Relaxed structures from a DFT study of an adlayer of CH3C on Si/Ti-terminated C54-TiSi2(131) (axes a < b < c)

They can include metastable forms and reference structures, such as a clean host or a free molecule. Learned potentials proposed many of the starting structures, and made any amorphous part.

A slab (C22H33Si48Ti24), relaxed in rev-vdW-DF2 with the first 36 atoms held:
127
Lattice="11.2998 0 0 -0.3276 9.7828 0 0 0 25" pbc="T T F"
Ti 2.534 0.134 6.02
Si -0.004 1.211 6
Si 8.731 2.317 6.04
Ti 6.192 3.394 6.02
Si 3.653 4.472 6
Si 1.088 5.578 6.04
Ti 9.849 6.655 6.02
Si 7.311 7.733 6
Si 4.746 8.839 6.04
Si 6.667 0.95 6.575
Si 4.103 2.057 6.615
Ti 1.564 3.134 6.596
Si 10.325 4.211 6.575
Si 7.76 5.317 6.615
Ti 5.221 6.395 6.596
Si 2.682 7.472 6.575
Si 0.117 8.578 6.615
Ti 8.879 9.656 6.596
Si 4.083 0.167 8.302
Si 1.518 1.274 8.342
Ti 10.279 2.351 8.322
Si 7.74 3.428 8.302
Si 5.175 4.535 8.342
Ti 2.636 5.612 8.322
Si 0.098 6.689 8.302
Si 8.832 7.796 8.342
Ti 6.294 8.873 8.322
Si 8.189 1.013 8.918
Ti 5.651 2.09 8.898
Si 3.112 3.168 8.878
Si 0.547 4.274 8.918
Ti 9.308 5.351 8.898
Si 6.769 6.428 8.878
Si 4.204 7.535 8.918
Ti 1.666 8.612 8.898
Si 10.427 9.69 8.878
Si 7.804 8.941 10.524
Si 5.62 0.25 10.608
Si 0.524 2.39 10.626
Si 9.267 3.48 10.643
Si 1.626 6.711 10.593
Ti 10.383 7.812 10.602
Ti 3.053 1.299 10.676
Ti 6.698 4.587 10.68
Si 4.164 5.684 10.671
Si 4.587 3.266 11.126
Si 8.295 6.503 11.082
Ti 9.743 1.028 11.2
Si 7.229 2.145 11.193
Si 10.848 5.364 11.208
Si 3.214 8.601 11.188
Si 0.627 9.755 11.206
Ti 5.745 7.637 11.293
Ti 2.062 4.309 11.389
Si 9.224 8.831 12.69
Si 4.604 1.216 12.801
Si 8.272 4.589 12.788
Si 0.616 7.785 12.79
Si 6.055 5.785 12.94
Ti 7.218 0.411 13.043
Si 2.183 2.353 12.974
Ti 10.739 3.458 12.977
Ti 3.134 6.745 13.059
Ti 9.811 6.5 13.49
Si 7.249 7.747 13.492
Ti 2.19 9.648 13.512
Ti 5.924 3.222 13.567
Si 0.973 5.388 13.638
Si 4.782 8.696 13.607
Si 10.767 0.78 13.703
Si 3.385 4.267 13.849
Si 8.339 2.51 14.091
C 7.805 6.037 14.056
C 10.666 8.548 14.07
C 1.08 1.535 14.215
C 3.91 2.42 14.191
C 4.951 5.181 14.208
C 10.673 4.872 14.506
C 3.224 8.171 14.499
C 6.3 8.786 14.673
C 9.448 1.323 14.884
C 2.273 5.293 14.891
C 6.92 2.96 15.209
C 8.047 6.065 15.549
C 1.053 2.072 15.646
C 10.69 8.343 15.583
H 2.011 9.626 15.573
C 4.068 2.01 15.66
C 5.073 5.512 15.688
H 4.927 1.336 15.772
H 1.723 2.932 15.78
H 9.036 6.501 15.777
C 2.696 8.733 15.764
H 0.052 2.413 15.899
H 4.819 6.563 15.888
H -0.192 7.36 15.856
C 10.577 4.653 16.001
H 8.034 5.069 15.998
H 9.687 8.423 16.029
H 3.197 1.507 16.079
H 6.073 5.315 16.058
H 7.339 6.716 16.073
H 0.018 9.088 16.097
H 9.741 3.977 16.233
C 6.342 8.935 16.172
H 4.258 2.878 16.307
H 4.41 4.894 16.303
H 2.05 8.037 16.312
C 9.469 1.2 16.402
H 1.313 1.32 16.416
H 0.179 4.187 16.405
C 2.179 5.621 16.36
H 3.46 9.133 16.449
H 6.344 0.15 16.506
H 10.419 5.565 16.603
H 1.231 6.12 16.614
H 7.354 8.779 16.581
C 6.919 2.933 16.708
H 2.981 6.275 16.726
H 5.688 8.206 16.686
H 8.587 0.657 16.76
H 10.349 0.668 16.778
H 9.455 2.171 16.917
H 2.222 4.709 16.985
H 6.867 1.906 17.103
H 6.043 3.462 17.119
H 7.809 3.386 17.179

A slab (C24H36Si48Ti24), relaxed in rev-vdW-DF2 with the first 36 atoms held:
132
Lattice="11.2998 0 0 -0.3276 9.7828 0 0 0 25" pbc="T T F"
Ti 2.534 0.134 6.02
Si -0.004 1.211 6
Si 8.731 2.317 6.04
Ti 6.192 3.394 6.02
Si 3.653 4.472 6
Si 1.088 5.578 6.04
Ti 9.849 6.655 6.02
Si 7.311 7.733 6
Si 4.746 8.839 6.04
Si 6.667 0.95 6.575
Si 4.103 2.057 6.615
Ti 1.564 3.134 6.596
Si 10.325 4.211 6.575
Si 7.76 5.317 6.615
Ti 5.221 6.395 6.596
Si 2.682 7.472 6.575
Si 0.117 8.578 6.615
Ti 8.879 9.656 6.596
Si 4.083 0.167 8.302
Si 1.518 1.274 8.342
Ti 10.279 2.351 8.322
Si 7.74 3.428 8.302
Si 5.175 4.535 8.342
Ti 2.636 5.612 8.322
Si 0.098 6.689 8.302
Si 8.832 7.796 8.342
Ti 6.294 8.873 8.322
Si 8.189 1.013 8.918
Ti 5.651 2.09 8.898
Si 3.112 3.168 8.878
Si 0.547 4.274 8.918
Ti 9.308 5.351 8.898
Si 6.769 6.428 8.878
Si 4.204 7.535 8.918
Ti 1.666 8.612 8.898
Si 10.427 9.69 8.878
Si 5.646 0.135 10.504
Ti 3.052 1.305 10.617
Si 9.241 3.513 10.611
Si 1.608 6.758 10.605
Ti 10.371 7.831 10.618
Si 7.84 8.902 10.615
Si 0.524 2.459 10.693
Ti 6.676 4.548 10.692
Si 4.167 5.657 10.668
Si 0.957 0.031 11.101
Si 7.167 2.055 11.16
Si 4.611 3.217 11.168
Si 10.824 5.374 11.203
Si 8.263 6.484 11.156
Si 3.186 8.657 11.189
Ti 9.713 1.129 11.303
Ti 2.079 4.398 11.38
Ti 5.715 7.527 11.402
Si 4.707 0.987 12.602
Si 0.6 7.851 12.734
Si 8.182 4.438 12.843
Si 9.698 9.009 12.796
Si 2.538 2.507 12.944
Ti 7.177 0.13 13.009
Ti 3.004 6.933 13.015
Ti 10.747 3.565 13.065
Si 5.883 5.522 13.095
Ti 2.462 0.021 13.548
Ti 5.999 2.94 13.52
Ti 9.592 6.474 13.477
Si 8.654 2.128 13.593
Si 0.859 5.587 13.676
Si 7.041 7.489 13.741
Si 4.722 8.592 13.708
Si 11.052 1.129 13.753
Si 3.261 4.573 13.769
C 3.987 1.901 14.029
C 8.598 8.377 14.03
C 0.087 9.141 14.032
C 1.237 2.079 14.113
C 7.626 5.717 14.165
C 4.973 4.585 14.415
C 7.082 1.473 14.459
C 10.593 5.058 14.586
C 3.095 8.288 14.6
C 9.879 1.913 14.899
C 2.231 5.556 14.881
C 6.032 8.441 14.932
C 4.02 1.51 15.473
C 8.989 8.292 15.486
C 0.432 9.018 15.503
H 4.827 0.789 15.623
C 1.374 2.532 15.556
H 6.077 3.019 15.569
H 9.861 7.622 15.633
C 6.81 2.179 15.732
H 2.277 3.129 15.717
C 7.616 5.556 15.676
H 1.396 9.519 15.716
H 3.1 1.023 15.823
H 0.525 3.159 15.81
H 0.56 7.976 15.822
C 4.865 4.858 15.918
H 9.275 9.267 15.884
H 7.57 4.513 16.003
C 10.506 5.011 16.09
H 4.778 5.929 16.147
H 8.503 5.982 16.137
H 6.775 6.097 16.114
H 8.208 7.89 16.125
C 3.253 8.245 16.104
H 4.171 2.349 16.173
H 7.69 2.67 16.157
H -0.269 9.516 16.182
H 1.385 1.717 16.298
H 3.975 4.367 16.325
C 9.795 1.855 16.403
H 9.604 4.472 16.385
C 2.076 5.67 16.381
H 4.056 7.562 16.407
C 6.215 8.834 16.373
H 6.349 1.571 16.52
H 5.698 4.477 16.516
H 7.094 9.474 16.536
H 0.028 4.491 16.587
H 10.45 6.005 16.571
H 2.343 7.921 16.606
H 3.496 9.213 16.556
H 9.011 1.143 16.723
H 1.235 6.314 16.672
H 1.87 4.682 16.82
H 5.361 9.383 16.789
H 10.728 1.52 16.881
H 9.539 2.804 16.896
H 2.952 6.04 16.912
H 6.339 7.949 17.026

A slab (C24H36Si48Ti24), relaxed in rev-vdW-DF2 with the first 36 atoms held:
132
Lattice="11.2998 0 0 -0.3276 9.7828 0 0 0 25" pbc="T T F"
Ti 2.534 0.134 6.02
Si -0.004 1.211 6
Si 8.731 2.317 6.04
Ti 6.192 3.394 6.02
Si 3.653 4.472 6
Si 1.088 5.578 6.04
Ti 9.849 6.655 6.02
Si 7.311 7.733 6
Si 4.746 8.839 6.04
Si 6.667 0.95 6.575
Si 4.103 2.057 6.615
Ti 1.564 3.134 6.596
Si 10.325 4.211 6.575
Si 7.76 5.317 6.615
Ti 5.221 6.395 6.596
Si 2.682 7.472 6.575
Si 0.117 8.578 6.615
Ti 8.879 9.656 6.596
Si 4.083 0.167 8.302
Si 1.518 1.274 8.342
Ti 10.279 2.351 8.322
Si 7.74 3.428 8.302
Si 5.175 4.535 8.342
Ti 2.636 5.612 8.322
Si 0.098 6.689 8.302
Si 8.832 7.796 8.342
Ti 6.294 8.873 8.322
Si 8.189 1.013 8.918
Ti 5.651 2.09 8.898
Si 3.112 3.168 8.878
Si 0.547 4.274 8.918
Ti 9.308 5.351 8.898
Si 6.769 6.428 8.878
Si 4.204 7.535 8.918
Ti 1.666 8.612 8.898
Si 10.427 9.69 8.878
Si 5.595 0.201 10.573
Ti 3.05 1.28 10.607
Si 9.247 3.492 10.591
Ti 6.709 4.548 10.622
Si 4.163 5.673 10.647
Si 1.62 6.718 10.577
Ti 10.388 7.804 10.606
Si 7.824 8.935 10.636
Si 0.513 2.435 10.668
Si 8.274 6.515 11.126
Si 0.628 9.774 11.132
Si 7.162 2.082 11.177
Si 4.599 3.253 11.16
Si 10.836 5.347 11.226
Si 3.175 8.594 11.212
Ti 9.702 1.124 11.297
Ti 5.713 7.606 11.335
Ti 2.07 4.357 11.367
Si 4.57 1.195 12.689
Si 8.247 4.535 12.739
Si 0.642 7.718 12.721
Si 9.605 8.975 12.74
Si 2.293 2.399 12.825
Si 5.921 5.636 12.802
Ti 7.112 0.194 13.053
Ti 10.747 3.545 13.114
Ti 3.125 6.728 13.089
Ti 5.976 3.163 13.53
Ti 9.688 6.548 13.503
Si 8.572 2.206 13.575
Si 4.594 8.729 13.642
Ti 1.978 9.71 13.581
Si 10.921 1.038 13.728
Si 0.982 5.439 13.745
Si 6.964 7.47 13.781
Si 3.385 4.203 13.867
C 8.501 8.396 14.009
C -0.029 8.941 14.021
C 1.185 1.854 14.144
C 3.981 2.344 14.112
C 7.729 5.705 14.144
C 4.939 5.096 14.211
C 6.967 1.656 14.456
C 10.614 5.095 14.616
C 3.038 8.221 14.591
C 5.954 8.586 14.837
C 9.799 1.903 14.869
C 2.257 5.105 14.986
C 3.921 1.615 15.444
H 4.716 0.867 15.486
C 7.776 5.092 15.526
C 8.863 8.208 15.468
C 0.322 8.927 15.487
H 2.984 1.065 15.602
C 1.23 2.377 15.57
H 8.564 4.33 15.554
C 5.024 5.673 15.612
H 9.733 7.526 15.598
H 0.405 3.066 15.746
H 5.899 3.108 15.665
H 5.847 6.378 15.737
H 1.271 9.475 15.674
C 6.649 2.265 15.774
H 2.14 2.929 15.768
H 6.851 4.617 15.818
H 4.12 6.223 15.83
H 0.473 7.916 15.887
H 9.132 9.145 15.967
C 10.676 5.282 16.127
H 8.064 7.746 16.054
C 3.098 8.231 16.106
H 10.909 9.46 16.128
H 1.163 1.585 16.335
H 4.018 2.273 16.326
H 7.505 2.723 16.271
H 7.981 5.823 16.323
C 6.103 8.926 16.298
C 9.671 1.9 16.369
H 5.121 4.903 16.399
H 0.175 5.979 16.413
H 6.173 1.585 16.485
C 2.342 5.053 16.505
H 9.762 5.715 16.546
H 2.249 7.691 16.533
H 3.999 7.76 16.508
H 7.002 9.527 16.506
H 3.069 9.238 16.556
H 8.843 1.239 16.686
H 10.849 4.354 16.697
H 5.252 9.491 16.703
H 9.454 2.89 16.806
H 3.24 4.517 16.844
H 10.568 1.532 16.889
H 1.499 4.509 16.941
H 6.177 8.018 16.929
H 2.364 6.028 17.01

A slab (C24H36Si48Ti24), relaxed in rev-vdW-DF2 with the first 36 atoms held:
132
Lattice="11.2998 0 0 -0.3276 9.7828 0 0 0 25" pbc="T T F"
Ti 2.534 0.134 6.02
Si -0.004 1.211 6
Si 8.731 2.317 6.04
Ti 6.192 3.394 6.02
Si 3.653 4.472 6
Si 1.088 5.578 6.04
Ti 9.849 6.655 6.02
Si 7.311 7.733 6
Si 4.746 8.839 6.04
Si 6.667 0.95 6.575
Si 4.103 2.057 6.615
Ti 1.564 3.134 6.596
Si 10.325 4.211 6.575
Si 7.76 5.317 6.615
Ti 5.221 6.395 6.596
Si 2.682 7.472 6.575
Si 0.117 8.578 6.615
Ti 8.879 9.656 6.596
Si 4.083 0.167 8.302
Si 1.518 1.274 8.342
Ti 10.279 2.351 8.322
Si 7.74 3.428 8.302
Si 5.175 4.535 8.342
Ti 2.636 5.612 8.322
Si 0.098 6.689 8.302
Si 8.832 7.796 8.342
Ti 6.294 8.873 8.322
Si 8.189 1.013 8.918
Ti 5.651 2.09 8.898
Si 3.112 3.168 8.878
Si 0.547 4.274 8.918
Ti 9.308 5.351 8.898
Si 6.769 6.428 8.878
Si 4.204 7.535 8.918
Ti 1.666 8.612 8.898
Si 10.427 9.69 8.878
Si 5.588 0.215 10.583
Ti 3.046 1.29 10.622
Si 9.25 3.485 10.594
Ti 6.716 4.561 10.643
Si 4.172 5.671 10.637
Si 1.619 6.704 10.557
Ti 10.369 7.799 10.594
Si 7.823 8.94 10.63
Si 0.513 2.423 10.661
Si 7.165 2.092 11.169
Si 4.607 3.257 11.161
Si 10.831 5.34 11.228
Si 8.277 6.517 11.151
Si 3.172 8.599 11.176
Si 0.616 9.772 11.153
Ti 9.707 1.113 11.309
Ti 5.718 7.62 11.331
Ti 2.073 4.342 11.361
Si 4.571 1.224 12.721
Si 0.637 7.72 12.658
Si 8.281 4.549 12.789
Si 5.943 5.682 12.82
Si 9.559 8.96 12.751
Si 2.285 2.387 12.854
Ti 7.088 0.223 13.034
Ti 3.118 6.715 13.033
Ti 10.777 3.483 13.12
Ti 6.016 3.208 13.516
Ti 9.755 6.563 13.543
Ti 1.989 9.674 13.53
Si 8.626 2.175 13.566
Si 4.588 8.714 13.596
Si 0.989 5.419 13.678
Si 3.403 4.219 13.845
Si 6.983 7.517 13.847
Si 10.98 0.917 13.87
C 4.028 2.401 14.126
C 8.495 8.47 14.115
C -0.031 8.807 14.093
C 1.241 1.788 14.2
C 4.92 5.166 14.208
C 7.736 5.737 14.173
C 7.002 1.679 14.439
C 2.983 8.161 14.461
C 10.644 5.018 14.577
C 9.846 1.936 14.886
C 2.252 5.123 14.943
C 5.851 8.528 14.877
C -0.083 8.085 15.421
C 4.05 1.789 15.514
H 0.737 7.363 15.468
H 4.835 1.027 15.56
C 1.276 2.345 15.618
H 6.05 3.245 15.606
C 7.798 5.26 15.607
C 4.989 5.772 15.602
H 10.288 7.513 15.592
C 8.592 8.956 15.555
C 6.771 2.374 15.728
H 8.562 4.483 15.699
H 5.86 6.405 15.736
H 3.124 1.294 15.78
H 2.162 2.94 15.805
H 0.431 3.008 15.79
H 4.132 6.418 15.788
C 2.659 8.692 15.816
H 1.877 9.501 15.768
H 9.523 9.475 15.767
H 7.795 9.67 15.76
H 6.874 4.838 15.987
H 7.663 2.832 16.148
C 10.687 5.207 16.084
H 4.235 2.527 16.315
H 8.05 6.077 16.307
H 8.511 8.137 16.293
H -0.011 8.742 16.307
H 3.505 9.159 16.324
H 1.238 1.553 16.392
C 9.718 1.99 16.396
H 5.022 5.011 16.402
H 0.236 5.817 16.385
C 5.802 8.667 16.383
H 6.307 1.765 16.515
C 2.344 5.167 16.455
H 9.825 5.742 16.497
H 2.229 7.946 16.497
H 10.763 4.271 16.652
H 5.752 9.709 16.74
H 8.878 1.376 16.753
H 9.541 2.997 16.8
H 3.259 4.692 16.831
H 4.931 8.146 16.809
H 10.604 1.6 16.918
H 1.528 4.61 16.929
H 2.324 6.179 16.895
H 6.668 8.216 16.886

A slab (C24H36Si48Ti24), relaxed in rev-vdW-DF2 with the first 36 atoms held:
132
Lattice="11.2998 0 0 -0.3276 9.7828 0 0 0 25" pbc="T T F"
Ti 2.534 0.134 6.02
Si -0.004 1.211 6
Si 8.731 2.317 6.04
Ti 6.192 3.394 6.02
Si 3.653 4.472 6
Si 1.088 5.578 6.04
Ti 9.849 6.655 6.02
Si 7.311 7.733 6
Si 4.746 8.839 6.04
Si 6.667 0.95 6.575
Si 4.103 2.057 6.615
Ti 1.564 3.134 6.596
Si 10.325 4.211 6.575
Si 7.76 5.317 6.615
Ti 5.221 6.395 6.596
Si 2.682 7.472 6.575
Si 0.117 8.578 6.615
Ti 8.879 9.656 6.596
Si 4.083 0.167 8.302
Si 1.518 1.274 8.342
Ti 10.279 2.351 8.322
Si 7.74 3.428 8.302
Si 5.175 4.535 8.342
Ti 2.636 5.612 8.322
Si 0.098 6.689 8.302
Si 8.832 7.796 8.342
Ti 6.294 8.873 8.322
Si 8.189 1.013 8.918
Ti 5.651 2.09 8.898
Si 3.112 3.168 8.878
Si 0.547 4.274 8.918
Ti 9.308 5.351 8.898
Si 6.769 6.428 8.878
Si 4.204 7.535 8.918
Ti 1.666 8.612 8.898
Si 10.427 9.69 8.878
Si 5.58 0.241 10.622
Si 9.272 3.452 10.551
Ti 6.716 4.528 10.575
Si 4.14 5.689 10.613
Si 1.613 6.741 10.595
Ti 10.378 7.798 10.599
Si 7.832 8.929 10.634
Ti 3.067 1.305 10.678
Si 0.528 2.423 10.675
Si 8.26 6.502 11.118
Si 0.63 9.768 11.13
Si 7.186 2.071 11.187
Si 4.625 3.254 11.161
Si 10.834 5.336 11.202
Si 3.187 8.621 11.214
Ti 9.715 1.087 11.316
Ti 5.708 7.651 11.295
Ti 2.067 4.368 11.371
Si 8.269 4.496 12.636
Si 5.766 5.67 12.626
Si 0.573 7.721 12.733
Si 9.595 8.923 12.795
Si 4.643 1.272 12.909
Si 2.355 2.436 12.876
Ti 7.19 0.097 13.095
Ti 10.736 3.512 13.06
Ti 3.074 6.79 13.083
Ti 6.104 3.352 13.524
Ti 9.64 6.431 13.486
Ti 1.947 9.697 13.523
Si 8.582 2.184 13.559
Si 10.959 1.033 13.714
Si 0.9 5.476 13.71
Si 4.623 8.741 13.714
Si 3.298 4.329 13.85
Si 6.915 7.293 13.812
C 8.468 8.219 13.994
C -0.072 8.972 14.043
C 1.241 1.831 14.14
C 4.849 5.223 14.103
C 7.647 5.494 14.122
C 4.073 2.555 14.188
C 6.95 1.733 14.431
C 10.579 4.987 14.606
C 3.006 8.281 14.592
C 9.835 1.922 14.856
C 5.967 8.436 14.902
C 2.199 5.275 14.964
H 8.415 3.963 15.397
C 7.618 4.711 15.415
C 8.828 7.892 15.432
C 5.015 5.719 15.52
H 9.721 7.221 15.5
C 0.2 8.83 15.525
C 1.458 1.958 15.631
H 6.677 4.154 15.604
C 4.255 2.524 15.709
H 6.006 6.108 15.729
H 4.336 6.546 15.692
H 0.352 7.785 15.834
H 1.116 9.366 15.798
C 6.987 1.498 15.909
H 1.555 3.008 15.94
H 2.357 1.428 15.966
H 5.218 2.962 15.999
H 8.048 7.338 15.965
H 9.072 8.769 16.042
H 4.243 1.512 16.139
C 10.614 4.995 16.114
C 3.065 8.419 16.103
H 7.807 0.84 16.202
H 6.066 1.019 16.228
H 0.65 1.511 16.204
H 3.505 3.12 16.24
H 10.739 9.285 16.169
H 4.81 4.944 16.274
H 7.737 5.324 16.327
C 9.811 2.08 16.358
C 6.091 8.53 16.413
H 3.139 9.47 16.445
H 7.077 2.419 16.513
H 0.073 4.33 16.537
H 9.659 4.686 16.549
C 2.192 5.494 16.461
H 10.807 5.996 16.539
H 3.92 7.911 16.555
H 2.188 7.993 16.594
H 8.944 2.638 16.729
H 10.679 2.598 16.772
H 1.397 6.173 16.79
H 7.059 8.907 16.763
H 9.775 1.095 16.862
H 3.12 5.894 16.874
H 5.971 7.542 16.89
H 5.343 9.181 16.882
H 2.021 4.548 17.006
